Relaxed point defects in YSc3O6 (Ia-3)

Each is one defect in a periodic cell, named by the atoms that it adds and removes. Nearby atoms may have rearranged, and its site needn't be the most stable one. Unless it was free, the lattice is the bulk crystal's, which may come from another functional.

Mn in place of one Y atom (MnO48Sc24Y7, charge +1, atomic moments summing to 3 μB), loosely relaxed in HSE06:
80
Lattice="0 0 -10.0318 0 10.0318 0 10.0318 0 0" pbc="T T T"
Sc 7.565 2.124 -10.015
Sc 2.494 2.809 -9.977
O 8.735 8.806 -9.227
O 3.579 1.345 -9.01
O 6.525 3.684 -9.017
O 1.457 6.415 -9.022
O 9.221 1.293 -8.812
O 1.025 3.58 -8.69
O 6.04 6.533 -8.735
O 3.919 8.575 -8.708
O 1.221 9.221 -8.742
O 6.413 1.014 -8.578
O 8.702 6.112 -8.58
O 3.687 3.999 -8.544
Sc 0.017 7.565 -7.913
Sc 5.049 2.522 -7.844
Sc 7.91 10.011 -7.57
Sc 2.808 0.058 -7.541
Sc 2.189 5.049 -7.513
Sc 7.23 5.031 -7.537
Sc 0.056 2.497 -7.227
Sc 4.998 7.531 -7.231
O 1.344 1.025 -6.455
O 8.73 3.988 -6.537
O 3.683 6.054 -6.492
O 6.347 9.012 -6.533
O 6.053 3.544 -6.35
O 1.017 6.529 -6.352
O 9.014 8.572 -6.416
O 3.998 1.491 -6.347
O 8.576 1.326 -6.115
O 6.486 6.343 -6.062
O 1.49 3.688 -6.036
O 3.497 8.731 -6.047
Sc 7.507 7.834 -5.054
Sc 2.521 2.191 -4.986
Sc 7.53 2.803 -5.037
Y 5.016 5.017 -5.02
Y 10.029 5.016 -5.022
Sc 2.497 7.23 -5.004
Y 0.001 10.029 -5.019
Y 5.014 10.03 -5.021
O 6.531 1.3 -3.994
O 3.544 3.685 -3.981
O 8.537 6.34 -4.003
O 1.456 8.704 -3.922
O 9.012 3.503 -3.688
O 3.973 6.487 -3.692
O 6.031 8.539 -3.695
O 1.013 1.459 -3.621
O 8.683 9.006 -3.585
O 3.684 1.018 -3.508
O 6.342 3.973 -3.549
O 1.299 6.041 -3.502
Sc 5.031 2.498 -2.804
Sc 9.972 7.536 -2.817
Sc 2.121 0.02 -2.469
Sc 2.803 4.998 -2.504
Sc 7.832 4.981 -2.528
Sc 7.218 9.973 -2.5
Sc 4.981 7.508 -2.201
Sc 10.009 2.465 -2.124
O 1.326 3.921 -1.459
O 6.339 6.032 -1.497
O 3.618 9.015 -1.465
O 9.005 6.449 -1.352
O 8.803 0.81 -1.3
O 6.111 1.455 -1.33
O 3.988 3.498 -1.304
O 0.808 8.736 -1.231
O 8.57 3.62 -1.021
O 3.502 6.348 -1.023
O 6.448 8.684 -1.029
O 1.291 1.223 -0.812
Sc 7.535 7.219 -0.062
Y 5.012 0.001 -0.004
Mn 10.03 0.001 -0.004
Y 5.015 5.014 -0.005
Y 10.027 5.013 0
Sc 2.465 7.912 -0.025

Mn in place of one Y atom (MnO48Sc24Y7, atomic moments summing to 3.9 μB), loosely relaxed in HSE06:
80
Lattice="0 0 -10.0318 0 10.0318 0 10.0318 0 0" pbc="T T T"
Sc 2.501 2.813 -10.028
O 8.569 8.687 -9.063
O 3.578 1.342 -9.008
O 6.524 3.675 -9.025
O 1.455 6.395 -9.018
O 9.195 1.292 -8.813
O 1.027 3.563 -8.705
O 6.027 6.505 -8.717
O 3.94 8.569 -8.707
O 1.239 9.148 -8.665
O 6.401 1.014 -8.579
O 8.7 6.04 -8.567
O 3.702 4.009 -8.537
Sc 10.014 7.558 -7.896
Sc 5.041 2.516 -7.846
Sc 7.884 9.974 -7.574
Sc 2.8 0.034 -7.548
Sc 2.194 5.041 -7.523
Sc 7.219 5.01 -7.536
Sc 0.044 2.481 -7.24
Sc 5 7.527 -7.224
O 1.342 1.025 -6.47
O 8.725 3.976 -6.524
O 3.683 6.053 -6.488
O 6.336 9.003 -6.515
O 9.012 8.551 -6.362
O 4.005 1.489 -6.346
O 6.051 3.536 -6.345
O 1.014 6.515 -6.348
O 8.576 1.323 -6.109
O 1.486 3.691 -6.047
O 6.489 6.337 -6.05
O 3.501 8.727 -6.044
Y 10.03 -0.001 -5.02
Sc 2.52 2.2 -5.008
Sc 7.54 2.801 -5.035
Y 5.014 5.016 -5.02
Y 10.031 5.015 -5.02
Sc 2.488 7.23 -5.005
Sc 7.509 7.83 -5.032
Y 5.014 10.03 -5.02
O 6.526 1.303 -3.997
O 3.54 3.694 -3.99
O 8.543 6.339 -3.994
O 1.452 8.707 -3.931
O 1.016 1.478 -3.678
O 9.014 3.516 -3.692
O 3.977 6.495 -3.694
O 6.024 8.541 -3.694
O 6.345 3.978 -3.551
O 8.686 9.004 -3.57
O 3.693 1.027 -3.525
O 1.303 6.054 -3.517
Sc 5.028 2.504 -2.816
Sc 9.984 7.549 -2.801
Sc 2.144 0.055 -2.466
Sc 2.809 5.021 -2.505
Sc 7.835 4.99 -2.518
Sc 7.228 9.997 -2.492
Sc 4.987 7.515 -2.194
Sc 0.014 2.472 -2.144
O 1.328 3.991 -1.474
O 6.326 6.022 -1.504
O 3.628 9.016 -1.462
O 8.788 0.883 -1.377
O 6.088 1.461 -1.333
O 4.002 3.525 -1.324
O 9.001 6.467 -1.336
O 0.833 8.738 -1.228
O 1.459 1.343 -0.977
O 8.574 3.636 -1.024
O 3.504 6.356 -1.016
O 6.451 8.688 -1.033
Sc 7.582 2.116 -0.005
Y 5.014 5.016 -0.004
Y 10.03 5.016 -0.005
Sc 7.527 7.218 -0.014
Sc 2.447 7.914 -0.005
Y 5.014 10.031 -0.004
Mn 10.03 10.03 -0.005

Mn in place of one Y atom (MnO48Sc24Y7, charge -1, atomic moments summing to 4.8 μB), relaxed in HSE06:
80
Lattice="0 0 -10.0318 0 10.0318 0 10.0318 0 0" pbc="T T T"
Sc 7.569 2.15 -10.03
O 3.554 1.334 -9.008
O 6.502 3.685 -9.017
O 1.47 6.352 -9.021
O 8.564 8.707 -9.038
O 9.031 1.465 -8.711
O 1.027 3.555 -8.702
O 6.038 6.505 -8.717
O 3.987 8.562 -8.709
O 6.352 1.015 -8.565
O 8.703 6.041 -8.565
O 1.323 9.033 -8.57
O 3.699 4 -8.543
Sc 0.004 7.57 -7.886
Sc 5.024 2.508 -7.842
Sc 2.797 0.002 -7.551
Sc 7.877 10.025 -7.575
Sc 2.193 5.024 -7.527
Sc 7.215 5.014 -7.539
Sc -0.001 2.484 -7.238
Sc 5.015 7.533 -7.224
O 1.332 1.028 -6.482
O 8.71 3.992 -6.509
O 3.691 6.045 -6.498
O 6.342 9.011 -6.51
O 1.018 6.503 -6.35
O 9.015 8.558 -6.359
O 3.999 1.492 -6.337
O 6.044 3.538 -6.344
O 8.561 1.326 -6.047
O 1.492 3.699 -6.035
O 6.492 6.341 -6.05
O 3.526 8.712 -6.044
Y 5.016 0.002 -5.02
Y 10.03 0 -5.019
Sc 2.507 2.192 -5.011
Sc 7.532 2.812 -5.021
Y 5.014 5.014 -5.022
Y 10.029 5.014 -5.019
Sc 2.496 7.217 -5.021
Sc 7.521 7.842 -5.03
O 6.504 1.319 -3.996
O 3.537 3.691 -3.99
O 8.536 6.334 -4.007
O 1.469 8.703 -3.994
O 1.013 1.473 -3.682
O 9.009 3.525 -3.691
O 3.985 6.493 -3.697
O 6.028 8.538 -3.701
O 8.697 9.002 -3.558
O 3.684 1.018 -3.531
O 6.339 3.986 -3.543
O 1.319 6.039 -3.532
Sc 5.014 2.497 -2.82
Sc 10.029 7.547 -2.802
Sc 2.148 0.006 -2.466
Sc 2.812 5.016 -2.502
Sc 7.84 5.005 -2.514
Sc 7.232 10.03 -2.49
Sc 10.024 2.46 -2.155
Sc 5.004 7.522 -2.195
O 8.705 0.997 -1.47
O 1.325 3.989 -1.475
O 6.332 6.03 -1.499
O 3.674 9.016 -1.476
O 6.04 1.469 -1.331
O 3.992 3.525 -1.324
O 9.001 6.476 -1.338
O 0.997 8.565 -1.328
O 1.465 1.324 -1.002
O 8.557 3.676 -1.02
O 3.524 6.344 -1.025
O 6.475 8.697 -1.033
Mn 10.031 -0.001 -0.004
Sc 2.484 2.799 -0.003
Y 5.014 5.017 -0.004
Y 10.029 5.014 -0.005
Sc 7.544 7.232 -0.005
Sc 2.459 7.879 -0.009
Y 5.015 10.03 -0.003

Mn in place of one Y atom (MnO48Sc24Y7, charge +4, atomic moments summing to 3.8 μB), loosely relaxed in HSE06:
80
Lattice="0 0 -10.0318 0 10.0318 0 10.0318 0 0" pbc="T T T"
Sc 2.49 2.764 -10.019
O 8.707 8.829 -9.236
O 6.795 3.752 -9.091
O 3.55 1.314 -8.969
O 1.457 6.395 -8.96
O 9.225 1.283 -8.83
O 1.055 3.558 -8.724
O 6.034 6.525 -8.708
O 3.901 8.568 -8.714
O 1.209 9.223 -8.747
O 6.392 1.109 -8.575
O 8.706 6.14 -8.596
O 3.752 3.969 -8.523
Sc 10.007 7.635 -7.999
Sc 4.938 2.421 -7.762
Sc 2.243 4.955 -7.613
Sc 7.884 10.024 -7.58
Sc 2.761 0.013 -7.537
Sc 7.277 5.148 -7.476
Sc 0.012 2.495 -7.271
Sc 4.977 7.558 -7.232
O 6.337 9.037 -6.556
O 1.307 1.054 -6.481
O 6.074 3.571 -6.48
O 8.747 4.026 -6.515
O 3.532 6.075 -6.47
O 9.021 8.53 -6.421
O 3.956 1.503 -6.27
O 1.032 6.728 -6.307
O 8.564 1.325 -6.138
O 1.489 3.741 -6.077
O 6.411 6.362 -6.031
O 3.522 8.748 -6.014
Sc 2.413 2.266 -5.088
Sc 7.543 2.811 -5.069
Y 4.965 4.967 -5.064
Y 0 4.986 -4.968
Sc 7.505 7.825 -5.036
Y 5.07 10.031 -5.046
Y 10.022 10.022 -5.03
Sc 2.558 7.28 -4.881
O 6.523 1.327 -3.998
O 3.561 3.556 -3.956
O 8.549 6.333 -4.025
O 1.426 8.704 -3.896
O 9.034 3.483 -3.701
O 4.007 6.423 -3.678
O 6.019 8.55 -3.704
O 1.104 1.457 -3.639
O 6.355 4.01 -3.614
O 8.675 8.996 -3.601
O 1.321 6.039 -3.505
O 3.751 0.945 -3.236
Sc 5.144 2.562 -2.754
Sc 9.955 7.522 -2.813
Sc 2.803 4.97 -2.49
Sc 7.822 5.003 -2.533
Sc 7.218 9.959 -2.516
Sc 2.026 9.997 -2.396
Sc 10.026 2.458 -2.157
Sc 5.003 7.504 -2.211
O 1.323 3.898 -1.467
O 6.331 6.018 -1.482
O 3.617 9.019 -1.504
O 8.99 6.437 -1.357
O 8.837 0.794 -1.334
O 6.139 1.437 -1.333
O 4.021 3.519 -1.28
O 0.795 8.703 -1.201
O 8.531 3.616 -1.027
O 3.489 6.342 -1.008
O 6.434 8.684 -1.036
O 1.283 1.208 -0.807
Sc 7.517 7.221 -0.073
Y 5.002 0.004 -0.016
Sc 7.641 2.031 -0.037
Y 10.015 5.005 -0.011
Y 4.98 5.073 -0.001
Sc 2.458 7.88 -0.014
Mn 10.028 10.026 -0.007
